Relaxed structures: C2/m TaAs2(20-1) on Amm2 BaTiO3(010)

5 cells of TaAs2(20-1) on 5 of BaTiO3(010), with [1-12] along [10-1]; the film is strained by −0.2% and −2.4% in the plane and +0.7% along its normal. The learned potential PET-MAD placed the film on the substrate, for up to three pairs of terminations. DFT then relaxed up to 6 Å on each side of the interface, with the rest of the substrate held and the rest of the film rigid, and the same atoms of each slab alone.

The interface (60 As, 35 Ba, 105 O, 30 Ta and 35 Ti atoms), relaxed in r2SCAN+rVV10:
265
Lattice="3.9716 5.6833 0 -11.9147 11.3665 0 0 0 48" pbc="T T F"
O -5.96 7.101 7.44
O -1.988 7.101 7.44
O 1.984 7.101 7.44
O -9.931 12.784 7.44
O -5.96 12.784 7.44
Ba 0.003 0.006 8.499
Ba -3.968 5.689 8.499
Ba 0.003 5.689 8.499
Ba -7.94 11.373 8.499
Ba -3.968 11.373 8.499
O -0.005 3.015 8.597
O -7.948 8.698 8.597
O -3.977 8.698 8.597
O -0.005 8.698 8.597
O -7.948 14.382 8.597
Ti -1.976 2.628 8.682
Ti -5.948 8.311 8.682
Ti -1.976 8.311 8.682
Ti -9.919 13.994 8.682
Ti -5.948 13.994 8.682
O -1.989 4.432 9.983
O 1.982 4.432 9.983
O -9.932 10.115 9.983
O -5.961 10.115 9.983
O -1.989 10.115 9.983
O -5.957 7.196 10.102
O -1.985 7.196 10.102
O 1.986 7.196 10.102
O -9.928 12.879 10.102
O -5.957 12.879 10.102
O -0.003 0.065 11.432
Ti -1.98 5.599 11.428
Ti 1.992 5.599 11.428
O -3.975 5.748 11.432
O -0.003 5.748 11.432
Ti -9.923 11.283 11.428
Ti -5.951 11.283 11.428
Ti -1.98 11.283 11.428
O -7.946 11.431 11.432
O -3.975 11.432 11.432
Ba 0.003 2.854 11.482
Ba -7.94 8.537 11.482
Ba -3.969 8.537 11.482
Ba 0.003 8.537 11.482
Ba -7.94 14.221 11.482
O -1.986 4.354 12.846
O 1.986 4.354 12.846
O -9.929 10.038 12.846
O -5.957 10.038 12.846
O -1.986 10.038 12.846
O -5.957 7.196 12.892
O -1.986 7.196 12.892
O 1.986 7.196 12.892
O -9.929 12.879 12.892
O -5.957 12.879 12.892
Ba 0 0.008 14.286
Ti -1.986 2.783 14.286
O 0 2.919 14.286
Ba -3.972 5.691 14.286
Ba 0 5.691 14.286
Ti -5.957 8.466 14.286
Ti -1.986 8.466 14.286
O -7.943 8.603 14.286
O -3.972 8.603 14.286
O 0 8.603 14.286
Ba -7.943 11.374 14.286
Ba -3.972 11.374 14.286
Ti -9.929 14.149 14.286
Ti -5.957 14.149 14.286
O -7.943 14.286 14.286
O -1.986 4.354 15.726
O 1.986 4.354 15.726
O -5.957 7.196 15.68
O -1.986 7.196 15.68
O 1.986 7.196 15.68
O -9.929 10.038 15.726
O -5.957 10.038 15.726
O -1.986 10.038 15.726
O -9.929 12.879 15.68
O -5.957 12.879 15.68
O 0 0.078 17.12
Ba 0 2.849 17.12
Ti -1.986 5.625 17.12
Ti 1.986 5.625 17.12
O -3.972 5.761 17.12
O 0 5.761 17.12
Ba -7.943 8.532 17.12
Ba -3.972 8.532 17.12
Ba 0 8.532 17.12
Ti -9.929 11.308 17.12
Ti -5.957 11.308 17.12
Ti -1.986 11.308 17.12
O -7.943 11.444 17.12
O -3.972 11.444 17.12
Ba -7.943 14.216 17.12
O -1.986 4.354 18.514
O 1.986 4.354 18.514
O -9.929 10.038 18.514
O -5.957 10.038 18.514
O -1.986 10.038 18.514
O -5.957 7.196 18.561
O -1.986 7.196 18.561
O 1.986 7.196 18.561
O -9.929 12.879 18.561
O -5.957 12.879 18.561
Ba 0 0.008 19.954
Ti -1.986 2.783 19.954
O 0 2.919 19.954
Ba -3.972 5.691 19.954
Ba 0 5.691 19.954
Ti -5.957 8.466 19.954
Ti -1.986 8.466 19.954
O -7.943 8.603 19.954
O -3.972 8.603 19.954
O 0 8.603 19.954
Ba -7.943 11.374 19.954
Ba -3.972 11.374 19.954
Ti -9.929 14.149 19.954
Ti -5.957 14.149 19.954
O -7.943 14.286 19.954
O -1.995 4.354 21.419
O 1.985 4.379 21.448
O -5.965 7.178 21.363
O -1.997 7.162 21.374
O 1.982 7.2 21.403
O -9.93 10.028 21.423
O -5.957 10.022 21.424
O -1.996 10.005 21.443
O -9.924 12.881 21.366
O -5.953 12.861 21.364
Ba 0.022 2.89 22.711
Ti -1.971 5.713 22.722
Ba -7.921 14.246 22.719
O 0.001 0.096 22.821
O -4.006 5.736 22.831
Ti 2.01 5.724 22.798
O -0.033 5.773 22.817
Ba -7.948 8.547 22.771
Ba -3.983 8.55 22.775
Ba 0.004 8.565 22.818
Ti -9.899 11.324 22.803
Ti -5.938 11.326 22.763
Ti -1.98 11.303 22.801
O -7.935 11.438 22.785
O -3.995 11.435 22.812
O -2.009 4.388 24.244
O -5.991 7.189 24.221
O -2.058 7.188 24.198
O -5.949 12.846 24.228
O 1.98 4.453 24.279
O -9.897 10.08 24.252
O -5.98 10.078 24.267
O -2.049 10.089 24.295
O -9.87 12.796 24.268
O 1.953 7.163 24.352
O 0.03 2.907 25.332
Ti -9.841 14.27 25.398
O -7.929 14.413 25.376
Ti -1.796 3.051 25.493
Ti -5.931 8.479 25.496
O -4.037 8.686 25.539
Ti -5.985 14.114 25.537
Ti -2.011 8.418 25.577
O -7.987 8.634 25.617
O -0.164 8.648 25.587
Ba -11.852 11.45 25.641
Ba -7.892 11.385 25.629
Ba -4.002 5.662 25.721
Ba -0.007 5.815 25.687
Ba -3.981 11.435 25.721
O -2.08 7.009 26.89
O -5.851 7.296 26.95
O -6.315 13.07 26.999
O -1.606 3.985 27.068
O -9.949 13.988 27.149
As -2.556 9.659 28.405
As -5.78 10.567 28.44
As -0.378 1.498 28.533
As -7.584 15.48 28.55
As 1.169 5.241 28.602
As 0.423 8.362 28.593
As -9.052 11.648 28.56
As -2.1 6.421 28.676
As -5.318 7.352 28.742
As -8.336 8.574 28.759
Ta -1.213 3.966 29.099
Ta -6.652 13.036 29.1
Ta -9.905 14.15 29.147
Ta -4.339 5.049 29.407
Ta -3.592 11.889 29.445
Ta -4.529 9.319 30.391
Ta -10.892 11.614 30.447
Ta 1.817 7.068 30.481
Ta -1.399 8.202 30.471
Ta -7.672 10.506 30.47
As 2.743 4.645 30.95
As -6.029 14.899 30.945
As -0.417 5.761 30.954
As -3.636 6.949 31.045
As -6.833 8.126 31.05
As 0.124 2.645 31.218
As -8.609 12.869 31.213
As -3.031 3.746 31.273
As -2.292 10.56 31.3
As -5.45 11.721 31.27
As -4.437 9.575 33.147
As -10.778 11.853 33.138
As 1.932 7.288 33.162
As -1.247 8.421 33.168
As -7.615 10.713 33.162
As 2.488 4.096 33.373
As -0.689 5.233 33.373
As -3.866 6.37 33.373
As -7.043 7.506 33.373
As -6.249 14.326 33.373
Ta 0.227 2.859 33.982
Ta -2.95 3.995 33.982
Ta -2.156 10.815 33.982
Ta -5.333 11.952 33.982
Ta -8.511 13.088 33.982
Ta 3.217 5.967 35.099
Ta 0.04 7.103 35.099
Ta -3.138 8.24 35.099
Ta -6.315 9.377 35.099
Ta -9.492 10.513 35.099
As 0.958 4.727 35.709
As -2.22 5.864 35.709
As -5.397 7 35.709
As -4.603 13.82 35.709
As -7.78 14.957 35.709
As -1.659 2.661 35.931
As -0.865 9.481 35.931
As -4.042 10.618 35.931
As -7.219 11.755 35.931
As -10.397 12.891 35.931
As 3.322 6.199 37.786
As 0.145 7.335 37.786
As -3.033 8.472 37.786
As -6.21 9.609 37.786
As -9.387 10.745 37.786
As 0.697 4.128 38.03
As -2.48 5.265 38.03
As -5.658 6.402 38.03
As -4.863 13.222 38.03
As -8.041 14.358 38.03
Ta -1.552 2.902 38.655
Ta -0.758 9.722 38.655
Ta -3.935 10.858 38.655
Ta -7.112 11.995 38.655
Ta -10.29 13.132 38.655
Ta 1.429 5.989 39.704
Ta -1.748 7.126 39.704
Ta -4.926 8.262 39.704
Ta -8.103 9.399 39.704
Ta -7.309 16.219 39.704
As 2.385 3.663 40.416
As -0.792 4.8 40.416
As -3.969 5.937 40.416
As -7.147 7.073 40.416
As -6.352 13.893 40.416
As -0.285 1.494 40.604
As 0.509 8.314 40.604
As -2.668 9.45 40.604
As -5.845 10.587 40.604
As -9.023 11.724 40.604

The strained slab of C2/m TaAs2(20-1) alone (60 As and 30 Ta atoms), relaxed in r2SCAN+rVV10:
90
Lattice="3.9716 5.6833 0 -11.9147 11.3665 0 0 0 25.6" pbc="T T F"
As -0.291 1.566 6.757
As 0.503 8.385 6.757
As -2.674 9.522 6.757
As -5.851 10.659 6.757
As -9.028 11.795 6.757
As 1.026 5.116 6.885
As -2.151 6.252 6.885
As -5.328 7.389 6.885
As -8.505 8.525 6.885
As -7.711 15.345 6.885
Ta -1.208 3.913 7.602
Ta -4.386 5.05 7.602
Ta -3.591 11.87 7.602
Ta -6.769 13.006 7.602
Ta -9.946 14.143 7.602
Ta 1.794 7.026 8.696
Ta -1.383 8.163 8.696
Ta -4.56 9.3 8.696
Ta -7.738 10.436 8.696
Ta -10.915 11.573 8.696
As 2.704 4.65 9.245
As -0.473 5.787 9.245
As -3.65 6.923 9.245
As -6.828 8.06 9.245
As -6.033 14.88 9.245
As 0.089 2.582 9.522
As -3.088 3.718 9.522
As -2.294 10.538 9.522
As -5.471 11.675 9.522
As -8.649 12.812 9.522
As 1.905 7.266 11.411
As -1.272 8.402 11.411
As -4.449 9.539 11.411
As -7.627 10.676 11.411
As -10.804 11.812 11.411
As 2.469 4.065 11.634
As -0.708 5.202 11.634
As -3.885 6.339 11.634
As -7.063 7.475 11.634
As -6.268 14.295 11.634
Ta 0.208 2.828 12.243
Ta -2.97 3.964 12.243
Ta -2.175 10.784 12.243
Ta -5.353 11.921 12.243
Ta -8.53 13.057 12.243
Ta 3.198 5.936 13.36
Ta 0.021 7.072 13.36
Ta -3.157 8.209 13.36
Ta -6.334 9.346 13.36
Ta -9.511 10.482 13.36
As 0.939 4.696 13.97
As -2.239 5.832 13.97
As -5.416 6.969 13.97
As -4.622 13.789 13.97
As -7.799 14.926 13.97
As -1.678 2.63 14.192
As -0.884 9.45 14.192
As -4.061 10.587 14.192
As -7.239 11.723 14.192
As -10.416 12.86 14.192
As 3.303 6.168 16.047
As 0.125 7.304 16.047
As -3.052 8.441 16.047
As -6.229 9.578 16.047
As -9.406 10.714 16.047
As 0.678 4.097 16.291
As -2.5 5.234 16.291
As -5.677 6.37 16.291
As -4.882 13.19 16.291
As -8.06 14.327 16.291
Ta -1.571 2.871 16.916
Ta -0.777 9.691 16.916
Ta -3.954 10.827 16.916
Ta -7.132 11.964 16.916
Ta -10.309 13.101 16.916
Ta 1.41 5.958 17.965
Ta -1.767 7.095 17.965
Ta -4.945 8.231 17.965
Ta -8.122 9.368 17.965
Ta -7.328 16.188 17.965
As 2.366 3.632 18.677
As -0.811 4.769 18.677
As -3.989 5.905 18.677
As -7.166 7.042 18.677
As -6.371 13.862 18.677
As -0.304 1.463 18.866
As 0.49 8.283 18.866
As -2.687 9.419 18.866
As -5.864 10.556 18.866
As -9.042 11.693 18.866
